Relaxed surfaces of COAl2 (I-42d)

Miller indices refer to the conventional cell with roughly a = 4.4 Å, c = 9.2 Å. A slab's termination, or an adsorbate's site, needn't be the most stable one. Unless it was free, the lattice is the bulk crystal's, which may come from another functional.

A (110) slab (16 Al, 8 C and 8 O atoms), relaxed in r2SCAN:
32
Lattice="5.5498 0 0 -2.041 5.1608 0 0 0 24.9085" pbc="T T F"
C 1.812 2.605 6.815
O 5.427 0.101 7.137
Al 0.166 1.846 7.18
Al 1.785 4.425 7.203
Al 2.711 1.895 8.334
O 4.519 2.597 8.432
C 2.731 0.01 8.56
Al -1.104 4.552 8.558
O 1.711 2.604 10.138
Al 1.665 4.547 10.098
C 3.482 5.15 10.115
Al -0.071 1.896 10.195
Al -1.135 4.488 11.642
O 2.744 0.005 11.673
Al 2.687 1.977 11.684
C 4.501 2.58 11.675
O 5.519 0.005 13.236
Al -0.088 1.977 13.225
C 1.726 2.58 13.234
Al 1.64 4.488 13.267
Al 2.704 1.896 14.714
O 4.486 2.604 14.77
Al -1.11 4.547 14.81
C 0.707 5.15 14.794
C 5.506 0.01 16.348
Al 1.671 4.552 16.35
O 1.744 2.597 16.476
Al -0.064 1.895 16.575
Al 2.941 1.846 17.728
Al -0.99 4.425 17.706
O 2.652 0.101 17.771
C -0.963 2.605 18.093

A (101) slab (24 Al, 12 C and 12 O atoms), relaxed in r2SCAN with the first 18 atoms held:
48
Lattice="5.5498 0 0 -2.041 8.0981 0 0 0 25.8512" pbc="T T F"
Al 0.053 1.179 10.937
Al 1.807 5.229 10.937
C 3.795 0.76 11.391
C 0 4.809 11.391
Al 2.828 2.33 11.888
Al -0.968 6.379 11.888
C 1.021 1.962 12.385
C 2.775 6.011 12.385
Al 0.091 3.568 12.84
Al 1.845 7.617 12.84
O 3.795 3.165 13.38
O 0 7.214 13.38
Al 1.111 0.773 13.877
Al 2.865 4.822 13.877
O 4.816 0.318 14.374
O 1.021 4.367 14.374
Al 3.848 1.94 14.914
Al 0.053 5.989 14.914
Al 2.036 6.578 6.86
Al -0.119 8.055 7.091
C 3.534 7.822 7.354
C 2.668 4.773 7.634
Al 4.721 1.268 8.083
C 2.817 1.227 8.29
C 3.821 4.744 8.384
Al 2.407 3.079 8.622
Al 3.628 6.689 8.952
O -0.041 2.298 9.395
O 1.878 6.549 9.595
Al -0.879 3.897 9.931
Al 0.867 8.092 9.897
O -0.961 7.601 10.36
O 2.773 3.587 10.473
C 2.041 1.496 15.377
C 3.816 5.539 15.368
Al 2.764 7.065 15.707
Al 1.114 3.072 15.938
C 4.838 2.709 16.432
C 1.018 6.823 16.352
Al 2.144 0.332 16.944
Al 3.823 4.292 16.862
O 1.988 4.056 17.22
O -1.711 8.046 17.604
Al 4.625 1.305 17.671
Al 1.058 5.523 17.754
O -0.733 5.289 18.23
O 3.11 0.903 18.313
Al 3.507 6.483 18.596

A (211) slab (48 Al, 24 C and 24 O atoms), relaxed in r2SCAN with the first 36 atoms held:
96
Lattice="5.5498 0 0 0.5733 16.6929 0 0 0 25.4962" pbc="T T F"
C 1.021 2.977 10.619
C 1.307 11.323 10.619
Al 4.763 3.562 10.819
Al 5.05 11.908 10.819
C 0 0 11.102
C 0.287 8.346 11.102
Al 3.743 0.56 11.364
Al 4.029 8.906 11.364
O 4.816 5.37 11.584
O 5.103 13.716 11.584
Al 2.971 5.981 11.867
Al 3.258 14.328 11.867
O 3.795 2.393 12.066
O 4.082 10.74 12.066
Al 1.95 3.03 12.287
Al 2.237 11.377 12.287
C 3.062 7.763 12.549
C 3.348 16.11 12.549
Al 0.968 0.002 12.748
Al 1.254 8.348 12.748
C 2.041 4.787 13.031
C 2.328 13.133 13.031
Al 0.234 5.346 13.293
Al 0.521 13.693 13.293
O 1.021 1.81 13.513
O 1.307 10.156 13.513
Al 4.725 2.422 13.796
Al 5.012 10.768 13.796
O 0.287 7.18 13.996
O 0.573 15.526 13.996
Al 3.991 7.817 14.216
Al 4.278 16.163 14.216
C 4.816 4.203 14.478
C 5.103 12.55 14.478
Al 3.009 4.788 14.677
Al 3.295 13.135 14.677
O 4.263 1.255 7.197
Al 0.463 8.146 7.633
C 2.236 8.727 7.64
Al 5.751 16.451 7.638
O 0.839 3.931 7.843
O 1.218 13.008 7.934
C 1.23 0.719 8.032
Al 5.533 2.341 7.997
Al 4.854 4.869 8.119
Al 5.079 13.17 8.176
Al 2.931 1.708 8.267
O 5.262 9.551 8.356
C 4.929 6.663 8.496
Al 3.603 10.101 8.466
C 4.827 15.078 8.557
Al 3.158 7.498 8.777
C 3.819 3.405 8.93
Al 3.05 15.716 8.963
C 3.965 11.961 9.117
Al 2.155 12.499 9.311
Al 1.993 4.157 9.372
Al 1.103 9.56 9.742
O 2.874 0.685 9.857
O 3.108 9 9.917
O 2.091 5.903 10.021
Al 1.051 1.13 10.092
O 2.222 14.498 10.089
Al 0.288 6.668 10.273
Al 5.939 14.974 10.296
C 4.101 9.558 14.942
C 3.909 1.189 15.009
Al 2.084 1.813 15.222
Al 2.287 10.084 15.156
O 3.355 15.038 15.358
O 3.044 6.57 15.483
O 1.947 3.557 15.747
Al 1.25 7.215 15.734
Al 1.392 15.542 15.678
O 2.303 11.833 15.804
Al 0.23 4.177 16.12
Al 0.468 12.423 16.175
C 1.288 9.003 16.448
C 1.216 0.543 16.591
Al 5.024 9.595 16.64
Al 4.9 1.224 16.704
C 0.287 5.97 16.878
C 1.333 14.004 16.954
O 4.937 11.403 17.234
Al 3.404 15.558 17.187
O 4.971 2.969 17.32
Al 4.081 6.628 17.352
Al 3.194 11.9 17.589
C 2.53 13.852 17.638
O 4.016 8.424 17.72
O 3.785 0.234 17.828
Al 2.505 9.401 17.841
Al 2.317 1.352 17.979
Al 3.509 3.64 18.162
Al 1.47 5.72 18.276
C 3.237 5.424 18.626

A (102) slab (28 Al, 14 C and 14 O atoms), relaxed in r2SCAN:
56
Lattice="4.4128 0 0 0 12.7336 0 0 0 23.5316" pbc="T T F"
C 2.183 7.933 6.718
C 2.339 4.61 6.815
Al 1.431 6.251 6.9
O 2.049 1.557 7.143
Al 1.268 3.187 7.196
Al 1.341 9.509 7.214
O 2.122 11.183 7.18
Al 1.295 12.712 7.386
Al 3.534 7.918 8.022
Al 3.251 4.811 8.486
O 0.027 6.327 8.464
C 4.295 0.019 8.585
O 4.387 3.155 8.551
C 4.397 9.533 8.552
Al 3.337 11.101 8.621
Al 3.269 1.621 8.656
C 2.169 4.848 10.104
Al 1.037 0.07 10.189
C 2.135 1.647 10.19
Al 1.121 3.272 10.207
Al 1.07 6.445 10.188
Al 0.984 9.518 10.214
O 2.144 11.217 10.195
O 2.058 8.03 10.291
Al 3.225 4.968 11.692
C 4.336 6.482 11.744
O 4.358 0.13 11.768
Al 3.21 1.717 11.766
O 4.358 3.303 11.763
Al 3.24 8.083 11.766
C 4.336 9.685 11.787
Al 3.225 11.198 11.84
O 2.058 8.137 13.24
Al 1.121 0.162 13.324
C 2.135 1.787 13.342
Al 1.037 3.363 13.342
O 2.144 4.95 13.337
Al 0.984 6.649 13.318
Al 1.07 9.722 13.344
C 2.169 11.319 13.428
Al 3.269 1.812 14.875
C 4.295 3.414 14.946
Al 3.337 5.066 14.911
O 4.387 0.278 14.981
C 4.397 6.634 14.98
Al 3.251 11.356 15.045
O 0.027 9.84 15.068
Al 3.534 8.249 15.509
Al 1.295 3.455 16.146
Al 1.268 0.246 16.335
Al 1.341 6.658 16.317
O 2.049 1.876 16.389
O 2.122 4.984 16.352
Al 1.431 9.916 16.632
C 2.339 11.557 16.716
C 2.183 8.234 16.814

A (111) slab (28 Al, 14 C and 14 O atoms), relaxed in r2SCAN with the first 21 atoms held:
56
Lattice="6.2406 0 0 -3.1203 9.6949 0 0 0 23.9226" pbc="T T F"
Al -1.526 7.593 9.978
C 0 8.691 10.315
O 3.12 8.691 10.315
Al -0.034 4.919 10.717
Al 3.154 4.94 10.653
C -1.56 6.016 11.054
O 1.56 6.016 11.054
Al 1.526 2.266 11.391
Al 4.714 2.244 11.455
C 0 3.341 11.793
O 3.12 3.341 11.793
Al 0.034 9.286 12.13
Al 3.087 9.264 12.194
O 1.56 0.666 12.531
C 4.68 0.666 12.531
Al -1.594 6.611 12.869
Al 1.594 6.589 12.932
O 0 7.686 13.27
C 3.12 7.686 13.27
Al 0.034 3.936 13.607
Al 3.087 3.914 13.671
Al 1.491 8.689 7.236
C 6.079 0.135 7.258
Al -1.7 8.873 7.272
O -0.08 9.539 7.433
Al -0.146 5.858 7.506
Al 3.149 5.984 7.804
C 1.463 6.9 7.943
O -1.658 7.191 8.102
Al 4.747 3.335 8.444
Al 1.582 3.294 8.719
C 3.153 4.324 8.758
O 0.037 4.316 8.881
Al -0.023 0.637 9.11
Al 3.083 0.568 9.22
O 4.658 1.722 9.461
C 1.547 1.634 9.556
Al 1.512 7.587 9.91
O -1.574 4.889 13.719
C 1.539 5.019 14.017
Al 4.598 1.129 14.423
Al 1.537 1.263 14.46
C 3.106 2.295 14.75
O -0.054 2.355 14.841
Al 2.98 8.159 15.211
Al -0.083 8.263 15.222
O 1.473 9.214 15.318
C -1.721 9.26 15.288
Al 1.548 5.614 15.906
C -0.04 6.628 16.199
O 3.025 6.616 16.244
Al 3.081 3.155 16.445
Al -0.129 3.361 16.456
Al -1.664 5.794 16.69
O 1.501 3.931 16.779
C 4.551 3.976 17.222
